Relaxed structures from a DFT study of these cases:
- tricarbonyl(trimethylenemethane)ruthenium adsorbed on a full inhibitor layer of butylphosphonic acid (bound by BuPO3H2 + OH* → PC4H10O3* + H2O; 3.4 per nm²) on amorphous TiO2 with 4.1 OH per nm²
- the reaction [C4H11O3P]* + Ru(tmm)(CO)3 → [C4H11O3P]Ru(tmm)(CO)2* + CO (Ru(tmm)(CO)3 = tricarbonyl(trimethylenemethane)ruthenium) at a full inhibitor layer of butylphosphonic acid (bound by BuPO3H2 + OH* → PC4H10O3* + H2O; 3.4 per nm²) on amorphous TiO2 with 4.1 OH per nm²
- the reaction Ru(tmm)(CO)3 → Ru(tmm)(CO)2* + CO (Ru(tmm)(CO)3 = tricarbonyl(trimethylenemethane)ruthenium) at a full inhibitor layer of butylphosphonic acid (bound by BuPO3H2 + OH* → PC4H10O3* + H2O; 3.4 per nm²) on amorphous TiO2 with 4.1 OH per nm²
- the reaction O-H* + Ru(tmm)(CO)3 → O-Ru(CO)3(tmm·H)* (Ru(tmm)(CO)3 = tricarbonyl(trimethylenemethane)ruthenium) at a full inhibitor layer of butylphosphonic acid (bound by BuPO3H2 + OH* → PC4H10O3* + H2O; 3.4 per nm²) on amorphous TiO2 with 4.1 OH per nm²
- tricarbonyl(trimethylenemethane)ruthenium adsorbed on a full inhibitor layer of butylphosphonic acid (bound by BuPO3H2 + OH* → PC4H10O3* + H2O; 3.4 per nm²), less one molecule per cell, on amorphous TiO2 with 4.1 OH per nm²
- the reaction [C4H10O3P]* + Ru(tmm)(CO)3 → [C4H10O3P]Ru(tmm)(CO)2* + CO (Ru(tmm)(CO)3 = tricarbonyl(trimethylenemethane)ruthenium) at a full inhibitor layer of butylphosphonic acid (bound by BuPO3H2 + OH* → PC4H10O3* + H2O; 3.4 per nm²), less one molecule per cell, on amorphous TiO2 with 4.1 OH per nm²
- the reaction O-H* + Ru(tmm)(CO)3 → O-Ru(CO)3(tmm·H)* (Ru(tmm)(CO)3 = tricarbonyl(trimethylenemethane)ruthenium) at a full inhibitor layer of butylphosphonic acid (bound by BuPO3H2 + OH* → PC4H10O3* + H2O; 3.4 per nm²), less one molecule per cell, on amorphous TiO2 with 4.1 OH per nm²
- the reaction Ru(tmm)(CO)3 → Ru(tmm)(CO)2* + CO (Ru(tmm)(CO)3 = tricarbonyl(trimethylenemethane)ruthenium) at a full inhibitor layer of butylphosphonic acid (bound by BuPO3H2 + OH* → PC4H10O3* + H2O; 3.4 per nm²), less one molecule per cell, on amorphous TiO2 with 4.1 OH per nm²

They can include metastable forms and reference structures, such as a clean host or a free molecule. Learned potentials proposed many of the starting structures, and made any amorphous part.

A slab (C27H57O88P5RuTi36), relaxed in r2SCAN+rVV10 with the first 47 atoms held:
214
Lattice="13 0 0 -6.5 11.2583 0 0 0 32.5" pbc="T T F"
O 7.145 3.862 6
O -3.152 5.491 6.403
O 4.19 3.112 6.476
O 3.922 0.177 6.751
Ti 8.773 4.061 6.781
O -2.293 8.465 6.923
O 9.6 2.466 7.042
Ti 5.65 3.967 7.07
Ti -2.344 6.75 7.476
Ti 3.905 1.723 7.724
O 5.365 5.664 7.66
Ti -2.189 10.043 7.885
O -0.652 6.258 7.987
Ti 9.406 1.253 8.396
O 8.118 4.448 8.43
O 4.618 8.38 8.356
O 4.009 11.092 8.418
O 5.609 2.754 8.466
O 7.615 0.843 8.588
O 2.293 1.978 8.579
O -0.467 9.516 8.633
O -3.709 9.711 8.83
Ti 5.281 6.845 9.042
O 4.681 0.531 9.054
O -3.212 6.684 9.059
O 7.301 7.459 9.077
O 1.489 4.777 9.332
O 6.505 10.214 9.358
Ti 4.756 9.804 9.48
Ti 6.247 1.338 9.596
Ti 8.244 5.801 9.605
Ti 0.101 5.889 9.558
Ti -5.105 9.102 9.731
O 9.809 2.031 9.945
O 3.756 6.204 9.909
Ti 1.299 1.832 10.098
Ti 0.307 9.35 10.187
O 2.165 9.78 10.227
O -0.526 1.768 10.281
O 6.402 5.481 10.282
O 0.693 7.411 10.531
Ti 2.87 4.807 10.566
O -1.097 5.112 10.661
O 4.293 3.589 10.766
O 5.373 8.192 10.752
O -0.17 11.157 10.923
O 1.778 0.325 10.963
O 6.787 2.576 11.109
O 8.884 5.008 11.139
Ti 10.99 1.414 11.199
O 1.824 3.084 11.336
O -1.358 8.969 11.343
O 4.371 10.719 11.258
Ti 5.817 4.26 11.442
O -4.444 8.814 11.446
Ti -2.462 4.945 11.815
Ti 2.664 10.118 11.913
O 10.708 3.056 12.126
O 2.005 5.538 12.104
O 8.811 0.699 12.191
O 4.724 5.653 12.312
Ti 1.532 7.309 12.273
O 3.133 8.19 12.347
Ti -2.887 8.581 12.29
Ti 5.088 7.588 12.407
O 0.946 9.317 12.416
O -2.544 6.768 12.466
Ti 2.197 0.095 12.746
Ti 7.479 1.805 12.694
Ti -0.699 10.346 12.736
O -2.669 10.517 12.847
O 6.828 7.141 12.959
O 11.913 1.172 13.105
Ti 1.963 3.399 13.206
O 6.252 0.734 13.424
O 6.307 3.993 13.374
O 5.455 9.153 13.467
O 2.305 1.662 13.587
O -2.125 4.796 13.746
O -5.511 10.448 13.728
Ti -1.372 3.035 13.806
O 0.412 6.834 13.755
O 0.336 3.707 13.86
H 0.336 5.879 13.934
O -3.782 8.218 14.032
Ti 7.341 8.511 13.991
O 8.386 2.624 14.124
Ti 4.791 5.071 14.126
Ti 5.274 10.89 14.121
O 3.286 4.112 14.233
O -0.892 9.198 14.227
Ti -3.01 6.426 14.363
O 3.474 10.765 14.406
O 4.377 6.856 14.455
O 8.538 5.481 14.941
Ti 7.356 4.113 15.134
H 4.673 0.156 15.25
O 10.906 2.48 15.321
O 1.573 8.726 15.291
Ti -0.193 7.977 15.368
O -1.803 6.975 15.507
O 5.932 5.269 15.64
Ti 9.198 1.913 15.727
O 6.058 2.63 15.729
O 6.787 8.07 15.667
H 2.124 0.07 15.816
O 7.638 0.63 15.922
O 5.791 11.195 15.892
Ti 2.732 9.824 16.008
Ti 5.222 7.286 16.051
C 4.876 0.309 16.31
O 4.133 8.764 16.329
P 6.329 1.31 16.418
O 0.604 6.088 16.428
H 3.515 1.974 16.531
O 8.464 3.259 16.553
H -2.238 4.832 16.608
H -1.413 10.59 16.745
O 0.513 3.603 16.825
C 2.414 0.151 16.866
O 10.072 0.483 16.913
H 2.284 6.05 16.879
C 3.68 0.991 16.984
O 3.27 5.94 17.018
H -3.19 9.418 16.961
P 11.62 0.422 17.232
H -0.04 2.788 17.161
O -0.35 8.691 17.158
P 0.039 4.987 17.32
H 1.6 0.693 17.359
H -4.876 9.464 17.423
H 8.767 6.259 17.475
C -3.941 10.024 17.476
C -1.734 4.927 17.569
O -0.816 1.709 17.735
O 1.861 9.775 17.771
O 5.332 6.775 17.936
H 3.906 1.154 18.042
O 6.491 1.534 17.989
H -1.978 7.04 17.981
H -1.892 3.971 18.084
H 7.305 2.016 18.205
H 5.051 3.95 18.217
H 6.219 9.81 18.171
P 0.655 8.984 18.301
C -2.297 6.082 18.398
P 4.055 6.062 18.392
C 9.179 6.059 18.471
H 4.501 9.732 18.479
H -3.646 10.097 18.529
C 5.358 10.406 18.487
H 8.837 5.054 18.74
H 2.769 3.223 18.781
O 0.64 5.168 18.77
C 4.517 4.465 19.023
H 0.698 6.14 18.981
O 1.101 7.692 18.985
H -0.814 10.712 19.023
H 2.324 7.317 19.221
H -3.984 8.078 19.222
O 8.948 2.356 19.434
H -1.884 6.025 19.412
O 3.284 6.831 19.456
H 7.557 7.115 19.459
C 8.648 7.081 19.464
C -0.216 9.954 19.532
C 3.39 3.605 19.597
H 5.258 4.696 19.798
H -0.091 0.43 19.872
H 4.717 1.924 19.855
C 5.59 10.962 19.891
H 2.368 1.032 19.964
H -0.91 9.255 20.012
H 7.778 0.141 20.063
H 11.2 0.253 20.223
H 2.731 4.216 20.218
C 3.942 2.447 20.426
C 8.878 2.818 20.483
H 8.977 6.846 20.48
H 6.766 9.274 20.5
H 2.408 9.3 20.567
C 0.703 10.617 20.565
C 2.851 1.47 20.842
H 5.072 9.14 20.92
C 5.911 9.845 20.879
H -1.614 4.429 21.195
H 4.441 2.853 21.314
C 1.669 9.676 21.281
H 0.068 11.118 21.305
H 3.251 0.654 21.448
H 2.075 1.973 21.424
H 1.13 8.796 21.648
O 6.743 5.74 21.824
C 7.553 4.94 21.942
C -2.247 4.759 22.01
H 9.411 0.002 22.087
H -2.394 5.829 22.097
H 11.352 2.168 22.153
Ru 8.858 3.567 22.233
H -5.918 11.051 22.248
C 6.225 10.372 22.272
C 2.394 10.359 22.431
H 5.377 10.923 22.686
H 3.139 9.698 22.877
C 7.579 2.381 23.017
C 10.721 2.542 22.952
H 6.461 9.56 22.963
C 10.67 3.952 23.186
H 1.697 10.66 23.216
O 6.811 1.696 23.519
H 10.548 1.866 23.78
C 9.698 4.372 24.147
H 9.527 5.432 24.285
H 9.508 3.742 25.007

A slab (C27H57O88P5RuTi36), relaxed in r2SCAN+rVV10 with the first 47 atoms held:
214
Lattice="13 0 0 -6.5 11.2583 0 0 0 32.5" pbc="T T F"
O 7.145 3.862 6
O -3.152 5.491 6.403
O 4.19 3.112 6.476
O 3.922 0.177 6.751
Ti 8.773 4.061 6.781
O -2.293 8.465 6.923
O 9.6 2.466 7.042
Ti 5.65 3.967 7.07
Ti -2.344 6.75 7.476
Ti 3.905 1.723 7.724
O 5.365 5.664 7.66
Ti -2.189 10.043 7.885
O -0.652 6.258 7.987
Ti 9.406 1.253 8.396
O 8.118 4.448 8.43
O 4.618 8.38 8.356
O 4.009 11.092 8.418
O 5.609 2.754 8.466
O 7.615 0.843 8.588
O 2.293 1.978 8.579
O -0.467 9.516 8.633
O -3.709 9.711 8.83
Ti 5.281 6.845 9.042
O 4.681 0.531 9.054
O -3.212 6.684 9.059
O 7.301 7.459 9.077
O 1.489 4.777 9.332
O 6.505 10.214 9.358
Ti 4.756 9.804 9.48
Ti 6.247 1.338 9.596
Ti 8.244 5.801 9.605
Ti 0.101 5.889 9.558
Ti -5.105 9.102 9.731
O 9.809 2.031 9.945
O 3.756 6.204 9.909
Ti 1.299 1.832 10.098
Ti 0.307 9.35 10.187
O 2.165 9.78 10.227
O -0.526 1.768 10.281
O 6.402 5.481 10.282
O 0.693 7.411 10.531
Ti 2.87 4.807 10.566
O -1.097 5.112 10.661
O 4.293 3.589 10.766
O 5.373 8.192 10.752
O -0.17 11.157 10.923
O 1.778 0.325 10.963
O 6.787 2.575 11.108
O 8.885 5.011 11.14
Ti 10.99 1.416 11.198
O 1.823 3.084 11.338
O -1.358 8.97 11.346
O 4.372 10.721 11.259
Ti 5.818 4.26 11.441
O -4.448 8.813 11.448
Ti -2.461 4.948 11.816
Ti 2.665 10.118 11.915
O 10.704 3.059 12.128
O 2.001 5.538 12.103
O 8.809 0.699 12.188
O 4.717 5.646 12.31
Ti 1.531 7.308 12.271
O 3.134 8.188 12.346
Ti -2.889 8.58 12.29
Ti 5.088 7.58 12.404
O 0.947 9.317 12.416
O -2.541 6.769 12.469
Ti 2.198 0.093 12.746
Ti 7.478 1.804 12.694
Ti -0.699 10.342 12.739
O -2.669 10.512 12.852
O 6.827 7.129 12.956
O 11.915 1.177 13.099
Ti 1.96 3.394 13.208
O 6.252 0.732 13.422
O 6.318 4.003 13.367
O 5.461 9.143 13.457
O 2.304 1.657 13.591
O -2.118 4.801 13.747
O 0.4 6.837 13.747
O -5.515 10.446 13.721
Ti -1.377 3.037 13.808
O 0.334 3.7 13.867
H 0.335 5.882 13.933
O -3.78 8.217 14.031
Ti 7.341 8.503 13.983
O 8.388 2.619 14.126
Ti 4.787 5.071 14.125
Ti 5.285 10.886 14.098
O 3.282 4.111 14.231
O -0.883 9.199 14.236
Ti -3.003 6.43 14.369
O 3.478 10.752 14.38
O 4.378 6.847 14.453
O 8.549 5.475 14.945
Ti 7.356 4.117 15.123
H 4.653 0.152 15.273
O 10.892 2.489 15.323
O 1.575 8.717 15.289
Ti -0.184 7.971 15.369
O -1.803 6.98 15.52
O 5.942 5.271 15.64
Ti 9.189 1.909 15.731
O 6.036 2.627 15.675
O 6.794 8.064 15.659
O 7.621 0.633 15.926
H -4.373 11.207 15.914
O 5.803 11.219 15.857
Ti 2.757 9.815 15.98
Ti 5.236 7.266 16.058
C 4.871 0.301 16.332
O 4.15 8.766 16.299
P 6.312 1.328 16.4
O 0.614 6.091 16.392
H 3.466 1.924 16.578
O 8.44 3.246 16.566
H -2.195 4.806 16.601
H -1.392 10.581 16.748
O 0.569 3.599 16.826
O 10.082 0.474 16.892
H 2.387 6.074 16.874
C 2.426 0.073 16.959
C 3.673 0.95 17.034
O 3.36 5.962 17.017
H -3.157 9.352 17.106
P 11.635 0.414 17.211
H 0.01 2.795 17.155
O -0.337 8.678 17.187
P 0.078 4.99 17.296
H 1.607 0.618 17.44
C -1.689 4.887 17.563
H 8.744 6.054 17.582
H -4.836 9.404 17.601
C -3.903 9.969 17.617
O -0.809 1.697 17.732
O 1.898 9.756 17.762
O 5.382 6.832 17.947
O 6.484 1.631 17.96
H -2.033 6.978 18.034
H 6.008 9.6 17.963
H 3.921 1.132 18.083
H 7.176 2.299 18.092
H -1.817 3.913 18.053
H 5.094 4.035 18.252
P 0.658 9.047 18.303
C -2.282 5.992 18.435
P 4.092 6.145 18.437
C 5.369 10.356 18.424
C 9.202 5.861 18.558
H 4.404 9.871 18.592
O 0.711 5.193 18.733
H -3.589 10.075 18.662
H 8.949 4.825 18.81
H 2.827 3.3 18.869
H 0.707 6.152 18.978
H -0.851 10.758 18.952
C 4.575 4.549 19.07
O 1.072 7.761 19.075
H 2.126 7.485 19.21
H -1.833 5.925 19.43
O 3.291 6.931 19.429
H -4.119 7.842 19.372
C -0.176 10.092 19.493
H 0.443 0.028 19.577
H 7.532 6.735 19.626
C 8.621 6.805 19.598
H 7.866 0.313 19.694
C 3.476 3.672 19.668
C 5.971 10.813 19.75
H 4.83 2.008 19.83
H 5.335 4.781 19.827
H 2.489 1.088 20.028
H -0.792 9.426 20.105
H 11.841 0.323 20.206
H 6.714 8.856 20.215
H 2.838 4.269 20.326
C 4.074 2.503 20.448
C 0.79 10.916 20.353
H -1.121 2.553 20.507
H 0.148 3.874 20.53
H 9.003 6.581 20.598
H 2.372 9.462 20.58
C 6.127 9.638 20.707
C 3.024 1.495 20.891
H 5.142 9.196 20.899
H 6.693 0.312 20.997
C -0.53 3.248 21.093
C 1.755 10.107 21.213
H 9.73 0.414 21.34
H 4.61 2.895 21.321
H 3.474 0.659 21.431
O 8.582 3.752 21.362
H 2.28 1.955 21.544
O -1.194 7.224 21.703
H -5.209 10.444 21.837
C 9.581 4.022 21.854
H 1.195 9.441 21.877
C -1.424 6.15 22.031
C 6.792 10.036 22.016
C 2.666 11.023 22.016
C -0.222 2.928 22.449
H 6.215 10.806 22.535
H 11.142 1.516 22.642
H 3.383 10.459 22.615
H 8.595 0.41 22.689
Ru -1.714 4.364 22.65
H 1.129 4.612 22.667
H 6.895 9.183 22.69
C -1.246 2.236 23.169
C 0.427 3.97 23.185
H -1.113 2.063 24.23
H 0.598 3.832 24.246
C -2.341 4.863 24.387
O -2.696 5.134 25.441

A slab (C27H57O88P5RuTi36), relaxed in r2SCAN+rVV10 with the first 47 atoms held:
214
Lattice="13 0 0 -6.5 11.2583 0 0 0 32.5" pbc="T T F"
O 7.145 3.862 6
O -3.152 5.491 6.403
O 4.19 3.112 6.476
O 3.922 0.177 6.751
Ti 8.773 4.061 6.781
O -2.293 8.465 6.923
O 9.6 2.466 7.042
Ti 5.65 3.967 7.07
Ti -2.344 6.75 7.476
Ti 3.905 1.723 7.724
O 5.365 5.664 7.66
Ti -2.189 10.043 7.885
O -0.652 6.258 7.987
Ti 9.406 1.253 8.396
O 8.118 4.448 8.43
O 4.618 8.38 8.356
O 4.009 11.092 8.418
O 5.609 2.754 8.466
O 7.615 0.843 8.588
O 2.293 1.978 8.579
O -0.467 9.516 8.633
O -3.709 9.711 8.83
Ti 5.281 6.845 9.042
O 4.681 0.531 9.054
O -3.212 6.684 9.059
O 7.301 7.459 9.077
O 1.489 4.777 9.332
O 6.505 10.214 9.358
Ti 4.756 9.804 9.48
Ti 6.247 1.338 9.596
Ti 8.244 5.801 9.605
Ti 0.101 5.889 9.558
Ti -5.105 9.102 9.731
O 9.809 2.031 9.945
O 3.756 6.204 9.909
Ti 1.299 1.832 10.098
Ti 0.307 9.35 10.187
O 2.165 9.78 10.227
O -0.526 1.768 10.281
O 6.402 5.481 10.282
O 0.693 7.411 10.531
Ti 2.87 4.807 10.566
O -1.097 5.112 10.661
O 4.293 3.589 10.766
O 5.373 8.192 10.752
O -0.17 11.157 10.923
O 1.778 0.325 10.963
O 6.789 2.573 11.111
O 8.884 5.011 11.141
Ti 10.99 1.416 11.198
O 1.824 3.084 11.337
O -1.358 8.971 11.345
O 4.37 10.721 11.258
Ti 5.819 4.257 11.441
O -4.444 8.814 11.445
Ti -2.462 4.948 11.816
Ti 2.662 10.12 11.912
O 10.705 3.06 12.127
O 2.007 5.539 12.105
O 8.809 0.698 12.199
O 4.73 5.649 12.314
Ti 1.533 7.31 12.271
O 3.134 8.192 12.347
Ti -2.888 8.584 12.29
Ti 5.087 7.587 12.408
O 0.947 9.317 12.416
O -2.542 6.771 12.468
Ti 2.197 0.093 12.745
Ti 7.479 1.81 12.704
Ti -0.698 10.346 12.737
O -2.669 10.516 12.85
O 6.826 7.138 12.962
O 11.918 1.178 13.093
Ti 1.966 3.396 13.206
O 6.255 0.735 13.43
O 6.317 3.982 13.375
O 5.452 9.151 13.467
O 2.303 1.658 13.589
O -2.116 4.801 13.747
O -5.517 10.446 13.718
Ti -1.37 3.041 13.805
O 0.418 6.84 13.758
O 0.341 3.706 13.866
H 0.348 5.885 13.942
O -3.788 8.219 14.031
Ti 7.334 8.508 13.995
O 8.393 2.613 14.142
Ti 4.796 5.069 14.126
Ti 5.289 10.899 14.107
O 3.293 4.105 14.229
O -0.884 9.203 14.228
Ti -3.008 6.433 14.362
O 3.49 10.773 14.427
O 4.373 6.851 14.455
O 8.546 5.47 14.936
Ti 7.367 4.107 15.137
H 4.736 0.139 15.289
O 10.914 2.476 15.319
O 1.568 8.74 15.312
Ti -0.183 7.98 15.37
O -1.807 6.993 15.503
O 5.943 5.27 15.636
Ti 9.215 1.901 15.742
O 6.775 8.066 15.67
O 6.071 2.633 15.752
H -4.318 11.227 15.826
O 12.343 0.003 15.854
O 7.656 0.633 15.952
Ti 2.751 9.831 16.023
Ti 5.216 7.266 16.059
C 4.914 0.303 16.353
O 0.586 6.123 16.425
O 4.131 8.766 16.353
P 6.355 1.324 16.457
H 3.505 1.931 16.527
O 8.484 3.246 16.567
H -2.245 4.856 16.557
O 0.514 3.641 16.842
H 2.338 6.061 16.84
H -1.371 10.589 16.793
C 2.452 0.083 16.88
O 10.119 0.441 16.936
C 3.692 0.961 16.999
O 3.313 5.939 16.979
H -3.136 9.362 17.023
P 11.677 0.436 17.213
H -0.043 2.827 17.171
O -0.376 8.681 17.184
H 1.619 0.623 17.34
P 0.013 5.025 17.313
H 8.821 6.564 17.347
C -1.763 4.945 17.529
H -4.824 9.407 17.492
C -3.891 9.971 17.527
O -0.838 1.751 17.736
O 1.828 9.792 17.778
O 5.336 6.789 17.939
H 5.809 9.492 17.931
O 6.53 1.576 18.023
H -1.92 3.98 18.028
H 3.897 1.149 18.056
H -1.95 7.045 18.061
H 7.262 2.182 18.223
H 5.018 3.975 18.221
H 8.714 5.12 18.321
C 9.122 6.135 18.308
P 0.602 9.057 18.31
C -2.352 6.078 18.375
P 4.036 6.101 18.403
C 5.6 10.437 18.429
H -3.595 10.069 18.577
H 2.712 3.297 18.765
O 0.593 5.214 18.773
H 6.546 10.801 18.845
C 4.488 4.495 19.027
H 0.618 6.171 19.016
H -0.774 10.866 19.043
O 1.036 7.782 19.092
H 2.08 7.478 19.19
H 3.733 9.664 19.163
H 7.452 7.109 19.291
H -2.035 5.923 19.409
O 3.233 6.879 19.398
C 8.52 6.948 19.447
H -4.001 7.928 19.529
C -0.259 10.036 19.528
C 4.581 10.232 19.548
C 3.347 3.646 19.587
H 4.656 1.957 19.779
H 5.229 4.706 19.808
H 2.265 1.104 19.884
O 8.653 2.993 19.89
H 4.174 11.198 19.875
H -1.019 9.375 19.96
H -0.756 2.409 20.128
H 1.443 11.204 20.136
H 2.706 4.257 20.228
C 3.887 2.457 20.375
H 8.651 6.439 20.405
H 5.666 8.575 20.361
C 0.703 10.546 20.603
C 9.378 3.294 20.729
C 5.199 9.494 20.731
C 2.803 1.464 20.767
H 0.156 3.839 20.825
C -0.544 3.031 20.992
H 1.258 9.703 21.026
H 6.008 10.103 21.153
H 3.222 0.597 21.283
H 5.962 0.895 21.298
H 4.397 2.827 21.272
H 2.066 1.924 21.429
H 3.43 8.462 21.415
H 11.02 0.881 21.646
C 6.49 0.035 21.722
C 4.181 9.15 21.808
O -1.917 6.677 21.928
C -2.141 5.555 21.958
Ru 10.621 3.662 22.132
H 3.664 10.043 22.168
H -0.776 10.644 22.161
C -0.676 2.481 22.303
H 8.235 1.14 22.381
C 11.256 1.544 22.467
H 4.656 8.672 22.667
C 7.454 0.502 22.803
H 0.175 4.227 23.271
H 1.448 10.91 23.281
C -0.534 3.415 23.377
H 11.03 1.172 23.459
H 6.944 1.072 23.581
C 9.342 3.732 23.553
H -0.73 3.082 24.389
O 8.595 3.736 24.42

A slab (C20H51O85P5Ti36), relaxed in r2SCAN+rVV10 with the first 47 atoms held:
197
Lattice="13 0 0 -6.5 11.2583 0 0 0 30" pbc="T T F"
O 7.145 3.862 6
O -3.152 5.491 6.403
O 4.19 3.112 6.476
O 3.922 0.177 6.751
Ti 8.773 4.061 6.781
O -2.293 8.465 6.923
O 9.6 2.466 7.042
Ti 5.65 3.967 7.069
Ti -2.344 6.75 7.475
Ti 3.905 1.723 7.724
O 5.365 5.664 7.66
Ti -2.189 10.043 7.885
O -0.652 6.258 7.987
Ti 9.406 1.253 8.396
O 8.118 4.448 8.43
O 4.618 8.38 8.356
O 4.009 11.092 8.418
O 5.609 2.754 8.466
O 7.615 0.843 8.588
O 2.293 1.978 8.579
O -0.467 9.516 8.633
O -3.709 9.711 8.83
Ti 5.281 6.845 9.042
O 4.681 0.531 9.054
O -3.212 6.684 9.059
O 7.301 7.459 9.077
O 1.489 4.777 9.332
O 6.505 10.214 9.357
Ti 4.756 9.804 9.48
Ti 6.247 1.338 9.596
Ti 8.244 5.801 9.605
Ti 0.101 5.889 9.558
Ti -5.105 9.102 9.731
O 9.809 2.031 9.945
O 3.756 6.204 9.909
Ti 1.299 1.832 10.098
Ti 0.307 9.35 10.187
O 2.165 9.78 10.227
O -0.526 1.768 10.281
O 6.402 5.481 10.282
O 0.693 7.411 10.531
Ti 2.87 4.807 10.566
O -1.097 5.112 10.661
O 4.293 3.589 10.766
O 5.373 8.192 10.752
O -0.17 11.157 10.923
O 1.778 0.325 10.963
O 6.789 2.573 11.11
O 8.885 5.013 11.142
Ti 10.99 1.417 11.2
O 1.824 3.085 11.336
O -1.359 8.971 11.346
O 4.37 10.721 11.257
Ti 5.82 4.257 11.439
O -4.444 8.815 11.446
Ti -2.461 4.95 11.817
Ti 2.663 10.118 11.911
O 10.707 3.061 12.129
O 2.004 5.539 12.104
O 8.812 0.698 12.199
O 4.726 5.648 12.311
Ti 1.531 7.309 12.273
O 3.133 8.19 12.347
Ti -2.889 8.583 12.292
Ti 5.086 7.586 12.407
O 0.947 9.316 12.416
O -2.539 6.772 12.472
Ti 2.194 0.089 12.744
Ti 7.481 1.808 12.702
Ti -0.698 10.343 12.74
O -2.67 10.514 12.852
O 6.825 7.137 12.96
O 11.911 1.176 13.102
Ti 1.962 3.393 13.206
O 6.257 0.733 13.426
O 6.322 3.991 13.369
O 5.448 9.149 13.47
O 2.297 1.655 13.586
O -2.12 4.802 13.75
O -5.521 10.443 13.718
Ti -1.374 3.041 13.808
O 0.418 6.84 13.763
O 0.337 3.705 13.865
H 0.347 5.885 13.944
O -3.79 8.217 14.032
Ti 7.331 8.504 13.996
O 8.394 2.615 14.14
Ti 4.793 5.065 14.122
Ti 5.287 10.895 14.116
O 3.292 4.1 14.227
O -0.883 9.201 14.23
Ti -3.008 6.433 14.369
O 3.486 10.774 14.431
O 4.373 6.843 14.454
O 8.547 5.472 14.952
Ti 7.362 4.109 15.131
H 4.732 0.109 15.273
O 10.902 2.488 15.325
O 1.566 8.745 15.313
Ti -0.182 7.979 15.379
O -1.81 6.993 15.513
O 5.94 5.263 15.637
Ti 9.207 1.904 15.744
O 6.056 2.622 15.703
O 6.774 8.055 15.668
H -4.312 11.237 15.759
O 7.646 0.629 15.943
O 5.83 11.246 15.868
Ti 2.753 9.83 16.022
Ti 5.216 7.255 16.061
C 4.906 0.292 16.334
O 4.13 8.755 16.338
P 6.339 1.322 16.423
O 0.579 6.145 16.435
H 3.503 1.928 16.493
O 8.459 3.242 16.575
H -2.26 4.856 16.623
C 2.44 0.081 16.817
O 0.51 3.667 16.843
H -1.374 10.586 16.789
O 10.112 0.467 16.936
H 2.328 6.089 16.85
C 3.679 0.955 16.963
O 3.303 5.966 16.991
H -3.149 9.359 16.954
P 11.671 0.458 17.22
H -0.043 2.843 17.172
O -0.36 8.688 17.189
H 1.599 0.617 17.268
P 0.016 5.045 17.331
H -4.846 9.398 17.387
C -3.915 9.962 17.451
C -1.755 4.952 17.583
H 8.683 6.128 17.564
O -0.817 1.768 17.72
O 1.854 9.789 17.789
O 5.341 6.78 17.945
H 3.869 1.138 18.024
O 6.511 1.617 17.987
H -2.098 7.049 18.019
H 5.416 9.478 18.034
H 7.204 2.285 18.114
H -1.881 3.986 18.086
H 4.994 3.988 18.265
P 0.618 9.067 18.316
C -2.353 6.072 18.437
P 4.027 6.123 18.415
C 9.129 5.952 18.548
H -3.638 10.048 18.508
C 5.536 10.473 18.456
H 2.653 3.351 18.649
H 6.6 10.612 18.675
H 8.868 4.922 18.818
O 0.615 5.231 18.78
C 4.428 4.505 19.048
H 0.633 6.185 19.034
H -0.772 10.889 18.986
O 1.04 7.806 19.119
H 2.098 7.5 19.215
H -4.181 7.948 19.328
H -1.912 6.025 19.44
O 3.247 6.932 19.406
C 3.235 3.672 19.518
C -0.264 10.073 19.501
H 3.663 10.405 19.507
H 7.453 6.869 19.576
C 8.543 6.92 19.566
H 2.08 1.148 19.659
C 4.713 10.603 19.737
H 4.473 1.935 19.788
H 5.122 4.694 19.876
H -1.033 9.421 19.93
H 7.91 0.014 20.119
H 11.274 0.369 20.123
H 2.563 4.286 20.12
C 3.673 2.456 20.325
H 5.257 8.62 20.348
C 2.519 1.5 20.596
H 8.907 6.701 20.573
C 0.668 10.616 20.584
C 5.205 9.618 20.793
H 1.224 9.788 21.036
H 6.228 9.885 21.081
H 2.843 0.627 21.167
H 5.858 0.936 21.216
H 1.723 1.996 21.158
H 4.114 2.791 21.272
C 6.423 0.119 21.673
H 3.31 9.23 21.752
C 4.308 9.583 22.02
H -0.815 10.714 22.138
H 8.096 1.353 22.286
H 4.201 10.575 22.465
C 7.367 0.671 22.732
H 4.7 8.912 22.786
H 1.426 11.125 23.217
H 6.826 1.217 23.506
